Relaxed point defects in Ni4GaGe (Cmcm)

Each is one defect in a periodic cell, named by the atoms that it adds and removes. Nearby atoms may have rearranged, and its site needn't be the most stable one. Unless it was free, the lattice is the bulk crystal's, which may come from another functional.

One interstitial B atom (BGa8Ge8Ni32), relaxed in r2SCAN with the lattice free:
49
Lattice="-7.1413 0.0171 -4.9823 -14.2361 0.0962 -0.0644 5.2808 8.2332 0.0754" pbc="T T T"
Ni -17.761 0.089 -4.995
Ni -14.262 0.073 -4.975
Ni -10.65 0.114 -4.97
Ni -7.078 0.109 -4.964
Ni -12.481 5.845 -4.944
Ga -14.424 4.559 -4.024
Ge -15.969 1.423 -3.761
Ge -12.422 1.423 -3.753
Ge -8.844 1.406 -3.767
Ga -10.598 4.574 -3.751
Ga -3.629 4.552 -3.752
Ge -5.32 1.361 -3.747
Ga -7.103 4.619 -3.71
Ni -14.283 7.066 -3.684
Ni -7.124 7.11 -3.668
Ni -3.606 7.102 -3.701
Ni -10.748 6.992 -3.645
B -12.578 6.294 -2.978
Ni -7.087 0.044 -2.501
Ni -14.208 0.13 -2.536
Ni -10.631 0.076 -2.5
Ni -10.599 2.535 -2.515
Ni -7.087 2.535 -2.531
Ni -3.522 2.506 -2.488
Ni -14.157 2.62 -2.546
Ni -5.334 5.843 -2.476
Ni -1.92 5.802 -2.512
Ni -8.884 5.882 -2.504
Ni -12.47 8.28 -2.45
Ni 0.297 5.054 -1.751
Ni -12.4 1.309 -1.285
Ni -8.849 1.282 -1.28
Ni -5.295 1.328 -1.287
Ni -1.736 1.287 -1.251
Ga -1.8 3.747 -1.264
Ga -8.847 3.817 -1.286
Ga -12.194 3.781 -1.248
Ga -5.307 3.792 -1.25
Ge -7.112 7.016 -1.204
Ge -3.574 7 -1.195
Ge -10.657 7.132 -1.228
Ge -0.06 7.209 -1.089
Ni -7.074 2.486 -0.083
Ni 0.059 2.586 -0.058
Ni -10.585 2.527 -0.036
Ni -3.523 2.54 -0.025
Ni -1.732 5.82 0.001
Ni 1.82 5.85 0.004
Ni -8.96 5.936 -0.042
